Relaxed structures: P42/mnm IrO2(100) on I41/amd Mo2N(001)

4 cells of IrO2(100) on 3 of Mo2N(001), with [001] along [110]; the film is strained by +1.0% and −4.8% in the plane and +2.1% along its normal. The learned potential PET-MAD placed the film on the substrate, for up to three pairs of terminations. DFT then relaxed up to 6 Å on each side of the interface, with the rest of the substrate held and the rest of the film rigid, and the same atoms of each slab alone.

The interface (24 Ir, 36 Mo, 18 N and 48 O atoms), relaxed in r2SCAN+rVV10:
126
Lattice="4.2552 4.2552 0 -8.5105 4.2552 0 0 0 38.4" pbc="T T F"
N -0.026 2.052 6.644
N -4.282 6.308 6.644
N -0.026 6.308 6.644
Mo -2.152 2.256 6.939
Mo 2.103 2.256 6.939
Mo -2.152 6.512 6.939
Mo -4.269 4.224 6.986
Mo -0.014 4.224 6.986
Mo -4.269 8.479 6.986
Mo -6.406 4.263 8.696
Mo -2.151 4.263 8.696
Mo 2.104 4.263 8.696
Mo -0.03 2.08 8.813
Mo -4.285 6.335 8.813
Mo -0.03 6.335 8.813
N -2.166 2.107 8.936
N 2.089 2.107 8.936
N -2.166 6.362 8.936
Mo -0.034 0.022 10.74
Mo -4.289 4.278 10.74
Mo -0.034 4.278 10.74
N -6.433 4.256 10.822
N -2.178 4.256 10.822
N 2.077 4.256 10.822
Mo -2.111 2.131 11.006
Mo -6.366 6.386 11.006
Mo -2.11 6.386 11.006
Mo -4.248 6.384 12.629
Mo -4.23 2.12 12.699
Mo -0.049 2.126 12.671
N -4.26 4.261 12.834
N 4.249 4.255 12.843
Mo -6.397 4.219 12.9
Mo -2.119 4.224 12.882
N 0.02 4.237 12.874
Mo 2.118 4.311 12.924
Mo -2.131 6.398 14.5
Mo -2.134 2.131 14.613
N -4.278 6.369 14.712
N 0.006 2.136 14.783
N -0.004 6.363 14.828
Mo 2.128 2.149 14.985
Mo -4.322 4.234 14.962
Mo 0.05 4.267 15.04
Mo -4.244 8.504 14.953
N -2.143 6.363 16.448
Mo -6.387 4.181 16.629
N -2.129 2.142 16.652
Mo 2.116 4.326 16.69
Mo -4.286 6.366 16.745
Mo 0.052 2.008 16.889
Mo -2.3 4.237 16.912
Mo -4.313 2.247 16.957
N -6.244 6.225 17.269
O -5.421 3.261 18.341
O -3.351 5.326 18.33
O 1.74 4.481 18.575
O -0.447 2.381 18.691
Ir -0.581 0.409 19.132
Ir 1.48 2.588 19.191
Ir -3.651 3.556 19.219
Ir -1.527 5.68 19.187
O -7.273 4.977 19.883
O -5.152 7.094 19.851
O -1.933 3.968 20.067
O 0.182 6.075 20.066
O -4.657 4.505 20.73
O -2.533 6.646 20.715
O -1.402 1.257 20.808
O 0.742 3.38 20.829
Ir -6.435 4.156 21.479
Ir -4.305 6.282 21.478
Ir -1.069 3.063 21.555
Ir 1.059 5.192 21.551
O -6.037 5.889 22.343
O -3.913 8.017 22.335
O -2.827 2.692 22.369
O -0.692 4.813 22.383
O -0.167 2.144 23.002
O -5.509 3.235 22.963
O 1.964 4.278 23.002
O -3.38 5.367 22.967
Ir -0.56 0.415 23.821
Ir 1.567 2.543 23.821
Ir -3.766 3.623 23.809
Ir -1.637 5.749 23.811
O -2.034 4.018 24.677
O -7.353 5.082 24.677
O 0.093 6.146 24.677
O -5.226 7.21 24.677
O -1.503 1.362 25.252
O 0.624 3.489 25.252
O -4.695 4.553 25.252
O -2.567 6.681 25.252
Ir -1.097 3.086 26.108
Ir -6.416 4.149 26.108
Ir 1.031 5.213 26.108
Ir -4.288 6.277 26.108
O -2.816 2.674 26.98
O -0.689 4.801 26.98
O -6.008 5.865 26.98
O -3.88 7.993 26.98
O -0.157 2.146 27.535
O -5.476 3.21 27.535
O 1.971 4.273 27.535
O -3.348 5.337 27.535
Ir -0.563 0.424 28.413
Ir 1.564 2.551 28.413
Ir -3.755 3.615 28.413
Ir -1.627 5.743 28.413
O -2.02 4.008 29.266
O -7.339 5.072 29.266
O 0.108 6.135 29.266
O -5.212 7.199 29.266
O -1.502 1.363 29.836
O 0.626 3.491 29.836
O -4.693 4.555 29.836
O -2.565 6.682 29.836
Ir -1.115 3.109 30.712
Ir -6.434 4.173 30.712
Ir 1.013 5.236 30.712
Ir -4.306 6.3 30.712
O -2.535 2.402 31.787
O -0.408 4.53 31.787
O -5.727 5.594 31.787
O -3.599 7.721 31.787

The strained slab of P42/mnm IrO2(100) alone (24 Ir and 48 O atoms), relaxed in r2SCAN+rVV10:
72
Lattice="4.2552 4.2552 0 -8.5105 4.2552 0 0 0 26.88" pbc="T T F"
O -0.129 2.053 6.74
O -5.448 3.118 6.74
O 1.998 4.181 6.74
O -3.32 5.245 6.74
Ir -0.688 0.484 7.679
Ir 1.439 2.611 7.679
Ir -3.879 3.675 7.679
Ir -1.752 5.803 7.679
O -2.071 3.995 8.468
O -7.39 5.059 8.468
O 0.057 6.123 8.468
O -5.263 7.186 8.468
O -1.516 1.315 9.236
O 0.613 3.443 9.236
O -4.706 4.507 9.236
O -2.579 6.634 9.236
Ir -1.197 3.124 9.973
Ir -6.516 4.188 9.973
Ir 0.93 5.252 9.973
Ir -4.389 6.316 9.973
O -2.935 2.734 10.834
O -0.808 4.861 10.834
O -6.127 5.925 10.834
O -3.999 8.053 10.834
O -0.269 2.197 11.448
O -5.588 3.261 11.449
O 1.858 4.324 11.449
O -3.461 5.388 11.449
Ir -0.663 0.464 12.293
Ir 1.464 2.592 12.293
Ir -3.855 3.655 12.293
Ir -1.727 5.783 12.293
O -2.13 4.058 13.153
O -7.449 5.122 13.153
O -0.002 6.186 13.153
O -5.321 7.25 13.153
O -1.599 1.401 13.728
O 0.529 3.529 13.728
O -4.79 4.593 13.728
O -2.663 6.72 13.728
Ir -1.192 3.125 14.584
Ir -6.511 4.189 14.584
Ir 0.935 5.253 14.584
Ir -4.384 6.317 14.584
O -2.912 2.714 15.456
O -0.784 4.841 15.456
O -6.103 5.905 15.456
O -3.975 8.033 15.456
O -0.252 2.186 16.01
O -5.571 3.249 16.01
O 1.875 4.313 16.01
O -3.444 5.377 16.01
Ir -0.659 0.464 16.888
Ir 1.469 2.591 16.888
Ir -3.85 3.655 16.888
Ir -1.723 5.783 16.888
O -2.116 4.048 17.742
O -7.435 5.111 17.742
O 0.012 6.175 17.742
O -5.307 7.239 17.742
O -1.597 1.403 18.311
O 0.531 3.531 18.311
O -4.788 4.595 18.311
O -2.661 6.722 18.311
Ir -1.21 3.149 19.188
Ir -6.529 4.212 19.188
Ir 0.917 5.276 19.188
Ir -4.402 6.34 19.188
O -2.631 2.442 20.263
O -0.503 4.57 20.263
O -5.822 5.633 20.263
O -3.695 7.761 20.263
